Relaxed surfaces of Ca4Ba3Cl2H12 (P-6)

Miller indices refer to the conventional cell with roughly a = 9.9 Å, c = 3.9 Å. A slab's termination, or an adsorbate's site, needn't be the most stable one. Unless it was free, the lattice is the bulk crystal's, which may come from another functional.

A (0001) slab (9 Ba, 12 Ca, 6 Cl and 36 H atoms), relaxed in r2SCAN with the first 21 atoms held:
63
Lattice="9.8528 0 0 -4.9264 8.5328 0 0 0 25.8331" pbc="T T F"
Ca 0 0 11.913
H 3.849 0.699 11.913
Ca 6.235 0.949 11.913
H 0.383 2.227 11.913
Ca 2.631 2.658 11.913
H 7.323 2.983 11.913
H 3.608 4.85 11.913
Ca 5.913 4.925 11.913
Cl 0 5.689 11.913
H -3.19 7.087 11.913
H 2.806 7.751 11.913
H 8.333 0.776 13.92
H 1.432 0.929 13.92
Cl 4.926 2.844 13.92
Ba -0.762 3.28 13.92
H 1.873 3.641 13.92
H -2.71 5.09 13.92
Ba 2.467 6.232 13.92
H 5.014 6.828 13.92
Ba -1.704 7.553 13.92
H 0.837 8.335 13.92
H 0.57 2.066 7.582
H -3.422 7.006 7.582
H 2.852 7.993 7.582
H 4.034 0.93 7.761
H 7.03 3.028 7.761
H 3.715 4.575 7.761
Cl 0 5.689 7.939
Ca 0 0 8.151
Ca 6.259 0.976 8.171
Ca 2.642 2.624 8.171
Ca 5.878 4.932 8.171
H 8.297 0.818 9.757
H 1.486 0.938 9.757
Ba -0.75 3.334 9.794
Ba 2.414 6.216 9.794
H 4.996 6.776 9.757
Ba -1.664 7.515 9.794
H 1.866 3.646 9.949
H -2.702 5.094 9.949
H 0.836 8.326 9.949
Cl 4.926 2.844 9.986
Ca 0 0 15.862
H 0.313 2.307 15.911
Cl 0 5.689 15.949
H -3.085 7.108 15.911
H 2.772 7.65 15.911
H 3.849 0.61 15.95
H 7.4 3.029 15.95
H 3.53 4.895 15.95
Ca 6.244 0.925 16.095
Ca 2.605 2.663 16.095
Ca 5.93 4.945 16.095
H 8.243 0.785 17.45
H 1.484 1.002 17.45
H 5.052 6.746 17.45
Cl 4.926 2.844 17.782
Ba -0.805 3.123 17.944
Ba 2.624 6.274 17.944
Ba -1.819 7.668 17.944
H 1.663 3.861 17.975
H -2.414 5.162 17.975
H 0.751 8.042 17.975

A (0001) slab (18 Ba, 24 Ca, 12 Cl and 72 H atoms), relaxed in r2SCAN with the first 62 atoms held:
126
Lattice="9.8528 0 0 0 17.0656 0 0 0 27.8397" pbc="T T F"
H 8.333 0.776 11.913
H 1.432 0.929 11.913
Cl 4.926 2.844 11.913
Ba 9.09 3.28 11.913
H 1.873 3.641 11.913
H 7.143 5.09 11.913
Ba 2.467 6.232 11.913
H 5.014 6.828 11.913
Ba 8.148 7.553 11.913
H 0.837 8.335 11.913
H 3.406 9.309 11.913
H 6.359 9.461 11.913
Cl 0 11.377 11.913
Ba 4.164 11.813 11.913
H 6.8 12.173 11.913
H 2.216 13.623 11.913
Ba 7.393 14.765 11.913
H 0.088 15.361 11.913
Ba 3.222 16.086 11.913
H 5.763 16.868 11.913
Ca 0 0 13.92
H 3.849 0.699 13.92
Ca 6.235 0.949 13.92
H 0.383 2.227 13.92
Ca 2.631 2.658 13.92
H 7.323 2.983 13.92
H 3.608 4.85 13.92
Ca 5.913 4.925 13.92
Cl 0 5.689 13.92
H 6.663 7.087 13.92
H 2.806 7.751 13.92
Ca 4.926 8.533 13.92
H 8.775 9.232 13.92
Ca 1.309 9.482 13.92
H 5.31 10.76 13.92
Ca 7.558 11.191 13.92
H 2.397 11.516 13.92
H 8.534 13.383 13.92
Ca 0.987 13.458 13.92
Cl 4.926 14.221 13.92
H 1.737 15.62 13.92
H 7.733 16.284 13.92
H 8.333 0.776 15.926
H 1.432 0.929 15.926
Cl 4.926 2.844 15.926
Ba 9.09 3.28 15.926
H 1.873 3.641 15.926
H 7.143 5.09 15.926
Ba 2.467 6.232 15.926
H 5.014 6.828 15.926
Ba 8.148 7.553 15.926
H 0.837 8.335 15.926
H 3.406 9.309 15.926
H 6.359 9.461 15.926
Cl 0 11.377 15.926
Ba 4.164 11.813 15.926
H 6.8 12.173 15.926
H 2.216 13.623 15.926
Ba 7.393 14.765 15.926
H 0.088 15.361 15.926
Ba 3.222 16.086 15.926
H 5.763 16.868 15.926
Ba 7.589 14.786 7.814
H 5.676 16.84 7.775
Ba 4.176 11.649 7.901
H 2.504 13.823 7.889
H 0.12 15.98 7.896
Ba 2.888 16.32 7.857
H 6.639 12.459 8.122
Cl 9.75 11.633 8.183
H 6.032 9.664 8.264
H 3.169 9.562 8.587
H 1.306 1.262 9.036
H 3.858 4.367 9.539
Ca 7.448 10.832 9.62
H 6.394 6.97 9.687
H 7.673 16.449 9.68
H 3.878 0.786 9.79
H 7.107 2.908 9.756
Cl 4.935 14.452 9.815
Ca 6.128 0.873 9.934
H 2.77 7.66 9.936
Ca 4.804 8.588 9.925
H 2.506 11.619 9.923
Ca 1.145 13.394 9.855
H 8.954 14.386 9.851
H 1.813 15.58 9.896
Cl 0.03 5.466 10.028
H 8.915 9.161 9.967
Ca 1.364 9.492 9.966
H 5.203 10.861 9.965
Ca 5.949 4.904 10.102
Ca 9.817 16.757 10.112
Ca 2.647 2.628 10.165
Ca 4.89 8.224 17.727
Ca 7.573 11.161 17.675
Ca 1.023 13.437 17.737
Cl 4.956 13.999 17.812
Ca 9.73 0.055 17.915
H 3.988 0.628 17.873
Ca 6.291 0.959 17.874
H 0.276 2.328 17.875
H 7.433 3.086 17.916
H 6.74 7.047 17.944
Ca 1.201 9.406 17.906
H 7.696 16.193 17.904
Ca 6.071 4.861 17.985
Cl 0.009 5.919 18.025
H 4.028 5.854 17.989
H 8.804 9.318 18.05
H 2.181 11.441 18.084
Ca 2.522 2.299 18.22
H 2.746 7.916 18.16
H 1.467 15.503 18.153
H 8.784 12.9 18.301
H 6.232 9.794 18.804
H 8.096 1.029 19.253
H 1.106 1.131 19.576
Cl 4.824 3.1 19.656
H 1.712 3.926 19.717
Ba 9.102 3.116 19.939
H 5.046 7.448 19.944
H 7.43 5.29 19.951
Ba 2.662 6.254 20.026
Ba 7.814 7.788 19.983
H 0.75 8.307 20.064
